Relaxed structures: Fm-3m Al(111) on P4/mmm TaRu(110)

12 cells of Al(111) on 6 of TaRu(110), with [01-1] along [1-10]; the film is strained by +4.0% and +2.0% in the plane and −2.2% along its normal. The learned potential PET-MAD placed the film on the substrate, for up to three pairs of terminations. DFT then relaxed up to 6 Å on each side of the interface, with the rest of the substrate held and the rest of the film rigid, and the same atoms of each slab alone.

The interface (Al72Ru36Ta36), relaxed in r2SCAN+rVV10:
144
Lattice="0 8.6036 0 -10.1344 0 0 0 0 38.4" pbc="T T F"
Ta -10.127 2.152 7.056
Ta -6.749 2.152 7.056
Ta -3.371 2.152 7.056
Ta -10.127 6.454 7.056
Ta -6.749 6.454 7.056
Ta -3.371 6.454 7.056
Ru -8.435 4.301 7.254
Ru -5.057 4.301 7.254
Ru -1.679 4.301 7.254
Ru -8.435 8.603 7.254
Ru -5.057 8.603 7.254
Ru -1.679 8.603 7.254
Ta -6.756 0 9.219
Ta -3.378 0 9.219
Ta 0 0 9.219
Ta -6.756 4.301 9.219
Ta -3.378 4.301 9.219
Ta 0 4.301 9.219
Ru -8.452 2.15 9.338
Ru -5.074 2.15 9.338
Ru -1.696 2.15 9.338
Ru -8.452 6.452 9.338
Ru -5.074 6.452 9.338
Ru -1.696 6.452 9.338
Ta -6.756 2.15 11.443
Ta -3.378 2.15 11.443
Ta 0 2.15 11.443
Ta -6.756 6.452 11.443
Ta -3.378 6.452 11.443
Ta 0 6.452 11.443
Ru -8.446 0.001 11.45
Ru -5.068 0.001 11.45
Ru -1.689 0.001 11.45
Ru -8.446 4.303 11.45
Ru -5.068 4.303 11.45
Ru -1.689 4.303 11.45
Ta -3.403 0.008 13.566
Ru -8.191 2.165 13.588
Ru -5.082 2.163 13.607
Ru -1.922 2.155 13.604
Ta -0.016 4.119 13.635
Ta -3.359 4.31 13.565
Ru -8.701 6.469 13.582
Ru -4.84 6.458 13.603
Ru -1.684 6.467 13.604
Ta -6.741 8.427 13.639
Ta -10.123 0.211 13.704
Ta -6.775 4.5 13.703
Ru -5.047 0.038 15.791
Ru -1.939 0.044 15.787
Ru -8.219 0.068 15.769
Ta -0.02 2.091 15.756
Ta -3.414 2.164 15.795
Ta -6.739 2.304 15.784
Ru -4.829 4.337 15.763
Ru -1.709 4.336 15.784
Ru -8.69 4.376 15.779
Ta -6.742 6.385 15.751
Ta -3.357 6.476 15.795
Ta -0.039 6.607 15.759
Ta -10.127 0.26 17.709
Ta -6.803 4.555 17.721
Ru -5.068 2.198 17.947
Ta -0.049 4.041 17.931
Ta -6.722 8.36 17.915
Ru -8.097 2.129 18.016
Ta -3.333 4.295 17.991
Ru -4.779 6.432 17.991
Ru -8.794 6.462 17.964
Ru -1.679 6.478 17.963
Ta -3.415 8.585 18.049
Ru -1.994 2.123 18.053
Al -10.052 2.052 19.861
Al -5.186 4.321 19.946
Al -6.996 6.322 19.892
Al -6.571 1.763 20.021
Al -8.204 3.97 20.016
Al -0.089 5.956 19.975
Al -3.142 6.273 20.044
Al -8.693 8.382 19.952
Al -1.459 8.459 20.031
Al -3.712 1.871 20.083
Al -1.91 3.828 20.241
Al -5.086 8.104 20.186
Al -5.375 6.55 22.334
Al -2.91 8.097 22.345
Al -5.365 0.949 22.428
Al -0.294 0.963 22.387
Al -7.927 2.373 22.36
Al -0.24 3.838 22.364
Al -7.94 5.275 22.402
Al -0.337 6.758 22.443
Al -7.869 8.115 22.445
Al -2.784 2.384 22.475
Al -5.388 3.73 22.476
Al -2.8 5.245 22.485
Al -8.764 0.934 24.66
Al -3.697 0.934 24.66
Al -6.231 2.368 24.66
Al -1.163 2.368 24.66
Al -8.764 3.802 24.66
Al -3.697 3.802 24.66
Al -6.231 5.236 24.66
Al -1.163 5.236 24.66
Al -8.764 6.67 24.66
Al -3.697 6.67 24.66
Al -6.231 8.104 24.66
Al -1.163 8.104 24.66
Al -7.075 0.934 26.907
Al -2.008 0.934 26.907
Al -9.609 2.368 26.907
Al -4.542 2.368 26.907
Al -7.075 3.802 26.907
Al -2.008 3.802 26.907
Al -9.609 5.236 26.907
Al -4.542 5.236 26.907
Al -7.075 6.67 26.907
Al -2.008 6.67 26.907
Al -9.609 8.104 26.907
Al -4.542 8.104 26.907
Al -5.394 0.93 29.148
Al -0.327 0.93 29.148
Al -7.927 2.365 29.148
Al -2.86 2.365 29.148
Al -5.394 3.798 29.148
Al -0.327 3.798 29.148
Al -7.927 5.232 29.148
Al -2.86 5.232 29.148
Al -5.394 6.666 29.148
Al -0.327 6.666 29.148
Al -7.927 8.1 29.148
Al -2.86 8.1 29.148
Al -8.777 0.924 31.424
Al -3.71 0.924 31.424
Al -6.244 2.358 31.424
Al -1.177 2.358 31.424
Al -8.777 3.792 31.424
Al -3.71 3.792 31.424
Al -6.244 5.226 31.424
Al -1.177 5.226 31.424
Al -8.777 6.66 31.424
Al -3.71 6.66 31.424
Al -6.244 8.094 31.424
Al -1.177 8.094 31.424

The strained slab of Fm-3m Al(111) alone (Al72), relaxed in r2SCAN+rVV10:
72
Lattice="0 8.6036 0 -10.1344 0 0 0 0 25.6" pbc="T T F"
Al -7.139 0.941 7.136
Al -2.072 0.941 7.136
Al -9.673 2.375 7.136
Al -4.606 2.375 7.136
Al -7.139 3.809 7.136
Al -2.072 3.809 7.136
Al -9.673 5.243 7.136
Al -4.606 5.243 7.136
Al -7.139 6.677 7.136
Al -2.072 6.677 7.136
Al -9.673 8.111 7.136
Al -4.606 8.111 7.136
Al -5.455 0.941 9.455
Al -0.388 0.941 9.455
Al -7.989 2.375 9.455
Al -2.921 2.375 9.455
Al -5.455 3.809 9.455
Al -0.388 3.809 9.455
Al -7.989 5.243 9.455
Al -2.921 5.243 9.455
Al -5.455 6.677 9.455
Al -0.388 6.677 9.455
Al -7.989 8.111 9.455
Al -2.921 8.111 9.455
Al -8.843 0.94 11.677
Al -3.776 0.94 11.677
Al -6.309 2.374 11.677
Al -1.242 2.374 11.677
Al -8.843 3.808 11.677
Al -3.776 3.808 11.677
Al -6.309 5.242 11.677
Al -1.242 5.242 11.677
Al -8.843 6.676 11.677
Al -3.776 6.676 11.677
Al -6.309 8.11 11.677
Al -1.242 8.11 11.677
Al -7.154 0.94 13.924
Al -2.087 0.94 13.924
Al -9.687 2.374 13.924
Al -4.62 2.374 13.924
Al -7.154 3.808 13.924
Al -2.087 3.808 13.924
Al -9.687 5.242 13.924
Al -4.62 5.242 13.924
Al -7.154 6.676 13.924
Al -2.087 6.676 13.924
Al -9.687 8.11 13.924
Al -4.62 8.11 13.924
Al -5.472 0.937 16.165
Al -0.405 0.937 16.165
Al -8.006 2.371 16.165
Al -2.939 2.371 16.165
Al -5.472 3.805 16.165
Al -0.405 3.805 16.165
Al -8.006 5.239 16.165
Al -2.939 5.239 16.165
Al -5.472 6.673 16.165
Al -0.405 6.673 16.165
Al -8.006 8.107 16.165
Al -2.939 8.107 16.165
Al -8.856 0.931 18.441
Al -3.789 0.931 18.441
Al -6.322 2.365 18.441
Al -1.255 2.365 18.441
Al -8.856 3.799 18.441
Al -3.789 3.799 18.441
Al -6.322 5.233 18.441
Al -1.255 5.233 18.441
Al -8.856 6.667 18.441
Al -3.789 6.667 18.441
Al -6.322 8.101 18.441
Al -1.255 8.101 18.441
